Relaxed structures: R-3m RbHoS2(0001) on Fd-3m Ge(100)

6 cells of RbHoS2(0001) on 5 of Ge(100), with [11-20] along [011]; the film is strained by −0.5% and −4.3% in the plane and +1.7% along its normal. The learned potential PET-MAD placed the film on the substrate, for up to three pairs of terminations. DFT then relaxed up to 6 Å on each side of the interface, with the rest of the substrate held and the rest of the film rigid, and the same atoms of each slab alone.

The interface (80 Ge, 10 H, 18 Ho, 18 Rb and 36 S atoms), relaxed in r2SCAN+rVV10:
162
Lattice="4.0008 0 0 0 20.004 0 0 0 61.44" pbc="T T F"
H 1.194 2.016 6.781
H 2.812 2.007 6.786
H 1.194 6.016 6.781
H 2.812 6.008 6.786
H 1.194 10.017 6.781
H 2.812 10.009 6.786
H 1.194 14.018 6.781
H 2.812 14.01 6.786
H 1.194 18.019 6.781
H 2.812 18.011 6.786
Ge 0.005 2.009 7.725
Ge 0.005 6.01 7.725
Ge 0.005 10.011 7.725
Ge 0.005 14.011 7.725
Ge 0.005 18.012 7.725
Ge 0.003 0.008 9.103
Ge 0.003 4.009 9.103
Ge 0.003 8.01 9.103
Ge 0.003 12.011 9.103
Ge 0.003 16.012 9.103
Ge 2.004 0.005 10.512
Ge 2.004 4.005 10.512
Ge 2.004 8.006 10.512
Ge 2.004 12.007 10.512
Ge 2.004 16.008 10.512
Ge 2.001 2.005 11.933
Ge 2.001 6.005 11.933
Ge 2.001 10.006 11.933
Ge 2.001 14.007 11.933
Ge 2.001 18.008 11.933
Ge 0 2 13.349
Ge 0 6.001 13.349
Ge 0 10.002 13.349
Ge 0 14.003 13.349
Ge 0 18.004 13.349
Ge 0 0 14.764
Ge 0 4.001 14.764
Ge 0 8.002 14.764
Ge 0 12.002 14.764
Ge 0 16.003 14.764
Ge 2 0 16.178
Ge 2 4.001 16.178
Ge 2 8.002 16.178
Ge 2 12.002 16.178
Ge 2 16.003 16.178
Ge 2 2 17.593
Ge 2 6.001 17.593
Ge 2 10.002 17.593
Ge 2 14.003 17.593
Ge 2 18.004 17.593
Ge 0 2 19.007
Ge 0 6.001 19.007
Ge 0 10.002 19.007
Ge 0 14.003 19.007
Ge 0 18.004 19.007
Ge 0 0 20.422
Ge 0 4.001 20.422
Ge 0 8.002 20.422
Ge 0 12.002 20.422
Ge 0 16.003 20.422
Ge 2 0 21.836
Ge 2 4.001 21.836
Ge 2 8.002 21.836
Ge 2 12.002 21.836
Ge 2 16.003 21.836
Ge 2 2 23.251
Ge 2 6.001 23.251
Ge 2 10.002 23.251
Ge 2 14.003 23.251
Ge 2 18.004 23.251
Ge 0.003 2.007 24.686
Ge 0.003 6.001 24.668
Ge 0.006 10 24.674
Ge 0.004 13.992 24.686
Ge 3.999 18.006 24.658
Ge 0.006 4.018 26.105
Ge 0.034 7.997 26.098
Ge 0.015 11.985 26.115
Ge 0.005 16.022 26.084
Ge 0.002 19.986 26.091
Ge 2.017 0.07 27.54
Ge 2.017 3.979 27.547
Ge 2.026 12.011 27.55
Ge 2.022 15.943 27.533
Ge 2.06 8.011 27.564
Ge 1.231 18.007 28.642
Ge 1.348 5.989 28.798
Ge 1.43 10.015 28.865
Ge 1.864 2.029 29.024
Ge 1.843 13.98 28.998
Rb 3.916 8.047 31.797
Rb 3.934 1.267 31.915
Rb 3.927 14.711 31.907
S 3.96 3.581 34.116
S 1.949 6.941 34.057
S 3.959 10.27 34.101
S 1.953 13.605 34.127
S 3.961 16.946 34.145
S 1.954 0.249 34.154
Ho 3.956 5.838 35.537
Ho 1.959 2.531 35.594
Ho 1.958 9.192 35.562
Ho 3.957 12.499 35.579
Ho 1.96 15.861 35.604
Ho 3.958 19.172 35.619
S 3.96 1.428 37.133
S 1.957 4.785 37.099
S 3.959 8.081 37.09
S 1.958 11.419 37.116
S 3.96 14.746 37.125
S 1.959 18.093 37.148
Rb 1.96 0.36 39.468
Rb 3.961 3.694 39.468
Rb 1.96 7.028 39.468
Rb 3.961 10.362 39.468
Rb 1.96 13.696 39.468
Rb 3.961 17.03 39.468
S 1.96 2.568 41.829
S 3.96 5.902 41.829
S 1.96 9.236 41.829
S 3.96 12.57 41.829
S 1.96 15.904 41.829
S 3.96 19.238 41.829
Ho 3.961 1.472 43.336
Ho 1.961 4.806 43.336
Ho 3.961 8.14 43.336
Ho 1.961 11.474 43.336
Ho 3.961 14.808 43.336
Ho 1.961 18.142 43.336
S 1.96 0.374 44.843
S 3.961 3.708 44.843
S 1.96 7.042 44.843
S 3.961 10.376 44.843
S 1.96 13.71 44.843
S 3.961 17.044 44.843
Rb 1.96 2.583 47.202
Rb 3.961 5.917 47.202
Rb 1.96 9.251 47.202
Rb 3.961 12.585 47.202
Rb 1.96 15.919 47.202
Rb 3.961 19.253 47.202
S 3.958 1.509 49.536
S 1.958 4.828 49.531
S 3.958 8.177 49.536
S 1.958 11.496 49.531
S 3.958 14.845 49.536
S 1.958 18.164 49.531
Ho 1.957 0.394 51.064
Ho 3.957 3.757 51.07
Ho 1.957 7.062 51.064
Ho 3.957 10.425 51.07
Ho 1.957 13.73 51.064
Ho 3.957 17.093 51.07
S 1.958 2.666 52.586
S 3.961 5.982 52.58
S 1.958 9.334 52.586
S 3.961 12.65 52.58
S 1.958 16.002 52.586
S 3.961 19.319 52.58
Rb 3.96 1.566 54.668
Rb 3.96 8.234 54.668
Rb 3.96 14.902 54.668

The strained slab of R-3m RbHoS2(0001) alone (18 Ho, 18 Rb and 36 S atoms), relaxed in r2SCAN+rVV10:
72
Lattice="4.0008 0 0 0 20.004 0 0 0 35.84" pbc="T T F"
Rb 0.023 1.348 6.66
Rb 0.023 8.015 6.66
Rb 0.023 14.684 6.66
S 2.023 0.26 8.692
S 0.023 3.619 8.687
S 2.023 6.928 8.692
S 0.023 10.287 8.687
S 2.023 13.596 8.692
S 0.023 16.955 8.687
Ho 2.023 2.536 10.19
Ho 0.023 5.834 10.198
Ho 2.023 9.204 10.191
Ho 0.023 12.502 10.198
Ho 2.023 15.872 10.191
Ho 0.023 19.17 10.198
S 0.023 1.424 11.693
S 2.023 4.768 11.703
S 0.023 8.092 11.694
S 2.023 11.437 11.703
S 0.023 14.76 11.694
S 2.023 18.105 11.703
Rb 2.024 0.358 14.056
Rb 0.023 3.692 14.056
Rb 2.024 7.026 14.056
Rb 0.023 10.36 14.056
Rb 2.024 13.694 14.056
Rb 0.023 17.028 14.056
S 2.023 2.566 16.417
S 0.023 5.9 16.417
S 2.023 9.234 16.417
S 0.023 12.568 16.417
S 2.023 15.902 16.417
S 0.023 19.236 16.417
Ho 0.024 1.47 17.924
Ho 2.024 4.804 17.924
Ho 0.024 8.138 17.924
Ho 2.024 11.472 17.924
Ho 0.024 14.806 17.924
Ho 2.024 18.14 17.924
S 2.024 0.372 19.431
S 0.024 3.706 19.431
S 2.024 7.04 19.431
S 0.024 10.374 19.431
S 2.024 13.708 19.431
S 0.024 17.042 19.431
Rb 2.024 2.581 21.79
Rb 0.023 5.915 21.79
Rb 2.024 9.249 21.79
Rb 0.023 12.583 21.79
Rb 2.024 15.917 21.79
Rb 0.023 19.251 21.79
S 0.021 1.507 24.125
S 2.021 4.826 24.119
S 0.021 8.175 24.125
S 2.021 11.494 24.119
S 0.021 14.843 24.125
S 2.021 18.162 24.119
Ho 2.02 0.392 25.652
Ho 0.02 3.755 25.658
Ho 2.02 7.06 25.652
Ho 0.02 10.423 25.658
Ho 2.02 13.728 25.652
Ho 0.02 17.091 25.658
S 2.022 2.664 27.174
S 0.023 5.98 27.168
S 2.022 9.332 27.174
S 0.023 12.648 27.168
S 2.022 16 27.174
S 0.023 19.316 27.168
Rb 0.022 1.564 29.256
Rb 0.022 8.232 29.256
Rb 0.022 14.9 29.256
